Relaxed structures from a DFT study of the W-terminated WC-type WC(0001) / bcc W(110) junction

They can include metastable forms and reference structures, such as a clean host or a free molecule. Learned potentials proposed many of the starting structures, and made any amorphous part.

The stack (C42W131), relaxed in r2SCAN under constraints:
173
Lattice="7.7343 0 0 0 13.5348 0 0 0 33" pbc="T T F"
W 4.421 0.644 6.5
W 7.183 1.611 6.5
W 2.211 2.577 6.5
W 4.973 3.544 6.5
W 0.001 4.511 6.5
W 2.763 5.478 6.5
W 5.526 6.444 6.5
W 0.554 7.411 6.5
W 3.316 8.378 6.5
W 6.078 9.345 6.5
W 1.106 10.311 6.5
W 3.868 11.278 6.5
W 6.631 12.245 6.5
W 1.659 13.212 6.5
C 7.733 0.001 7.914
C 2.761 0.968 7.914
C 5.523 1.934 7.914
C 0.551 2.901 7.914
C 3.313 3.868 7.914
C 6.076 4.835 7.914
C 1.104 5.801 7.914
C 3.866 6.768 7.914
C 6.628 7.735 7.914
C 1.656 8.702 7.914
C 4.418 9.668 7.914
C 7.181 10.635 7.914
C 2.209 11.602 7.914
C 4.971 12.569 7.914
W 4.421 0.644 9.327
W 7.183 1.611 9.327
W 2.211 2.577 9.327
W 4.973 3.544 9.327
W 0.001 4.511 9.327
W 2.763 5.478 9.327
W 5.526 6.444 9.327
W 0.554 7.411 9.327
W 3.316 8.378 9.327
W 6.078 9.345 9.327
W 1.106 10.311 9.327
W 3.868 11.278 9.327
W 6.631 12.245 9.327
W 1.659 13.212 9.327
C 0.002 0.001 10.744
C 2.756 0.967 10.742
C 5.513 1.932 10.74
C 0.537 2.898 10.739
C 3.298 3.864 10.738
C 6.062 4.833 10.738
C 1.094 5.801 10.738
C 3.864 6.768 10.741
C 6.635 7.735 10.745
C 1.67 8.702 10.75
C 4.981 12.57 10.747
C 4.437 9.668 10.752
C 7.2 10.635 10.753
C 2.224 11.602 10.751
W 7.699 4.507 12.149
W 2.737 5.473 12.147
W 4.41 0.647 12.162
W 7.159 1.611 12.16
W 2.177 2.576 12.157
W 4.934 3.541 12.154
W 5.516 6.44 12.15
W 0.562 7.409 12.154
W 3.343 8.378 12.158
W 6.119 9.345 12.164
W 1.15 10.314 12.168
W 3.906 11.283 12.166
W 6.654 12.25 12.164
W 1.665 13.216 12.163
C 0.01 0.026 13.58
C 2.735 0.989 13.579
C 5.466 1.95 13.577
C 0.474 2.906 13.573
C 3.229 3.86 13.568
C 5.997 4.815 13.565
C 1.046 5.773 13.562
C 3.847 6.739 13.567
C 6.661 7.713 13.589
C 1.737 8.697 13.609
C 4.521 9.678 13.613
C 7.278 10.653 13.606
C 2.286 11.625 13.594
C 5.018 12.594 13.585
W 2.662 5.473 14.944
W 5.488 6.446 14.95
W 4.378 0.658 14.984
W 7.083 1.623 14.985
W 2.076 2.588 14.982
W 4.829 3.547 14.972
W 7.601 4.505 14.956
W 0.612 7.416 14.957
W 3.462 8.386 14.966
W 6.269 9.361 14.983
W 1.3 10.339 14.995
W 4.024 11.309 14.994
W 6.724 12.272 14.988
W 1.683 13.231 14.984
W 0.432 0.564 17.267
W 3.044 1.466 17.282
W 5.645 2.364 17.307
W 0.497 3.261 17.332
W 3.068 4.155 17.349
W 5.627 5.048 17.347
W 0.446 5.953 17.319
W 2.999 6.858 17.315
W 5.533 7.766 17.346
W 2.871 9.575 17.325
W 5.447 10.474 17.293
W 0.314 11.38 17.274
W 2.929 12.287 17.265
W 5.548 13.193 17.262
W 0.326 8.676 17.356
W 4.266 0.546 19.537
W 6.855 1.445 19.548
W 4.241 11.385 19.545
W 6.824 12.283 19.536
W 1.677 13.182 19.533
W 1.706 2.346 19.559
W 4.286 3.249 19.568
W 6.861 4.154 19.572
W 1.699 5.061 19.579
W 4.27 5.964 19.593
W 6.841 6.866 19.595
W 1.676 7.769 19.581
W 4.247 8.676 19.569
W 6.82 9.584 19.565
W 1.662 10.487 19.557
W 0.397 0.544 21.802
W 2.978 1.445 21.804
W 5.558 2.347 21.809
W 0.403 3.249 21.815
W 2.978 4.152 21.819
W 5.554 5.055 21.82
W 0.396 5.959 21.818
W 2.972 6.865 21.818
W 5.548 7.771 21.819
W 0.39 8.674 21.817
W 2.966 9.576 21.814
W 5.543 10.478 21.809
W 0.388 11.378 21.805
W 2.968 12.278 21.802
W 5.55 13.179 21.802
W 4.261 0.548 24.072
W 6.839 1.45 24.072
W 1.683 2.353 24.072
W 4.261 3.255 24.072
W 6.839 4.157 24.072
W 1.683 5.06 24.072
W 4.261 5.962 24.072
W 6.839 6.864 24.072
W 1.683 7.767 24.072
W 4.261 8.669 24.072
W 6.839 9.571 24.072
W 1.683 10.474 24.072
W 4.261 11.376 24.072
W 6.839 12.278 24.072
W 1.683 13.181 24.072
W 0.394 0.548 26.328
W 2.972 1.45 26.328
W 5.55 2.353 26.328
W 0.394 3.255 26.328
W 2.972 4.157 26.328
W 5.55 5.06 26.328
W 0.394 5.962 26.328
W 2.972 6.864 26.328
W 5.55 7.767 26.328
W 0.394 8.669 26.328
W 2.972 9.571 26.328
W 5.55 10.474 26.328
W 0.394 11.376 26.328
W 2.972 12.278 26.328
W 5.55 13.181 26.328

One of the parted halves (C42W56), relaxed in r2SCAN with the first 42 atoms held:
98
Lattice="7.7343 0 0 0 13.5348 0 0 0 33" pbc="T T F"
W 4.421 0.644 6.5
W 7.183 1.611 6.5
W 2.211 2.577 6.5
W 4.973 3.544 6.5
W 0.001 4.511 6.5
W 2.763 5.478 6.5
W 5.526 6.444 6.5
W 0.554 7.411 6.5
W 3.316 8.378 6.5
W 6.078 9.345 6.5
W 1.106 10.311 6.5
W 3.868 11.278 6.5
W 6.631 12.245 6.5
W 1.659 13.212 6.5
C 7.733 0.001 7.914
C 2.761 0.968 7.914
C 5.523 1.934 7.914
C 0.551 2.901 7.914
C 3.313 3.868 7.914
C 6.076 4.835 7.914
C 1.104 5.801 7.914
C 3.866 6.768 7.914
C 6.628 7.735 7.914
C 1.656 8.702 7.914
C 4.418 9.668 7.914
C 7.181 10.635 7.914
C 2.209 11.602 7.914
C 4.971 12.569 7.914
W 4.421 0.644 9.327
W 7.183 1.611 9.327
W 2.211 2.577 9.327
W 4.973 3.544 9.327
W 0.001 4.511 9.327
W 2.763 5.478 9.327
W 5.526 6.444 9.327
W 0.554 7.411 9.327
W 3.316 8.378 9.327
W 6.078 9.345 9.327
W 1.106 10.311 9.327
W 3.868 11.278 9.327
W 6.631 12.245 9.327
W 1.659 13.212 9.327
C 0 0 10.745
C 2.762 0.967 10.745
C 5.524 1.934 10.745
C 0.552 2.901 10.745
C 3.314 3.867 10.745
C 6.077 4.834 10.745
C 1.105 5.801 10.745
C 3.867 6.768 10.745
C 6.629 7.734 10.745
C 1.657 8.701 10.745
C 4.419 9.668 10.745
C 7.182 10.635 10.745
C 2.21 11.601 10.745
C 4.972 12.568 10.745
W 4.421 0.643 12.16
W 7.183 1.61 12.16
W 2.211 2.577 12.16
W 4.973 3.544 12.16
W 0.001 4.511 12.16
W 2.764 5.477 12.16
W 5.526 6.444 12.16
W 0.554 7.411 12.16
W 3.316 8.378 12.16
W 6.079 9.344 12.16
W 1.107 10.311 12.16
W 3.869 11.278 12.16
W 6.631 12.245 12.16
W 1.659 13.211 12.16
C 0 0 13.593
C 2.762 0.967 13.593
C 5.524 1.934 13.593
C 0.552 2.9 13.593
C 3.315 3.867 13.593
C 6.077 4.834 13.593
C 1.105 5.801 13.593
C 3.867 6.767 13.593
C 6.629 7.734 13.593
C 1.658 8.701 13.593
C 4.42 9.668 13.593
C 7.182 10.634 13.593
C 2.21 11.601 13.593
C 4.972 12.568 13.593
W 4.423 0.642 14.941
W 7.185 1.609 14.942
W 2.213 2.576 14.942
W 4.976 3.542 14.941
W 0.004 4.509 14.941
W 2.766 5.476 14.941
W 5.528 6.442 14.941
W 0.556 7.409 14.941
W 3.319 8.376 14.941
W 6.081 9.343 14.941
W 1.109 10.31 14.941
W 3.871 11.277 14.942
W 6.634 12.244 14.941
W 1.661 13.21 14.942

One of the parted halves (W75), relaxed in r2SCAN with the first 30 atoms held:
75
Lattice="7.7343 0 0 0 13.5348 0 0 0 33" pbc="T T F"
W 4.261 0.548 24.072
W 6.839 1.45 24.072
W 1.683 2.353 24.072
W 4.261 3.255 24.072
W 6.839 4.157 24.072
W 1.683 5.06 24.072
W 4.261 5.962 24.072
W 6.839 6.864 24.072
W 1.683 7.767 24.072
W 4.261 8.669 24.072
W 6.839 9.571 24.072
W 1.683 10.474 24.072
W 4.261 11.376 24.072
W 6.839 12.278 24.072
W 1.683 13.181 24.072
W 0.394 0.548 26.328
W 2.972 1.45 26.328
W 5.55 2.353 26.328
W 0.394 3.255 26.328
W 2.972 4.157 26.328
W 5.55 5.06 26.328
W 0.394 5.962 26.328
W 2.972 6.864 26.328
W 5.55 7.767 26.328
W 0.394 8.669 26.328
W 2.972 9.571 26.328
W 5.55 10.474 26.328
W 0.394 11.376 26.328
W 2.972 12.278 26.328
W 5.55 13.181 26.328
W 0.394 0.548 17.376
W 2.972 1.451 17.376
W 5.55 2.352 17.376
W 0.394 3.255 17.376
W 2.972 4.158 17.376
W 5.551 5.059 17.376
W 0.394 5.961 17.376
W 2.972 6.865 17.376
W 5.55 7.766 17.376
W 0.394 8.668 17.376
W 2.972 9.572 17.376
W 5.55 10.473 17.376
W 0.394 11.376 17.375
W 2.972 12.279 17.376
W 5.551 13.18 17.376
W 4.261 0.548 19.557
W 6.839 1.45 19.557
W 1.683 2.353 19.557
W 4.261 3.255 19.557
W 6.839 4.157 19.557
W 1.683 5.06 19.557
W 4.261 5.962 19.557
W 6.839 6.864 19.557
W 1.683 7.767 19.557
W 4.261 8.669 19.557
W 6.839 9.571 19.557
W 1.683 10.473 19.557
W 4.261 11.376 19.557
W 6.839 12.278 19.557
W 1.683 13.18 19.557
W 0.394 0.548 21.815
W 2.972 1.45 21.815
W 5.55 2.353 21.815
W 0.394 3.255 21.815
W 2.972 4.157 21.815
W 5.55 5.06 21.815
W 0.394 5.962 21.815
W 2.972 6.864 21.815
W 5.55 7.767 21.815
W 0.394 8.669 21.815
W 2.972 9.571 21.815
W 5.55 10.474 21.815
W 0.394 11.376 21.815
W 2.972 12.278 21.815
W 5.55 13.181 21.815
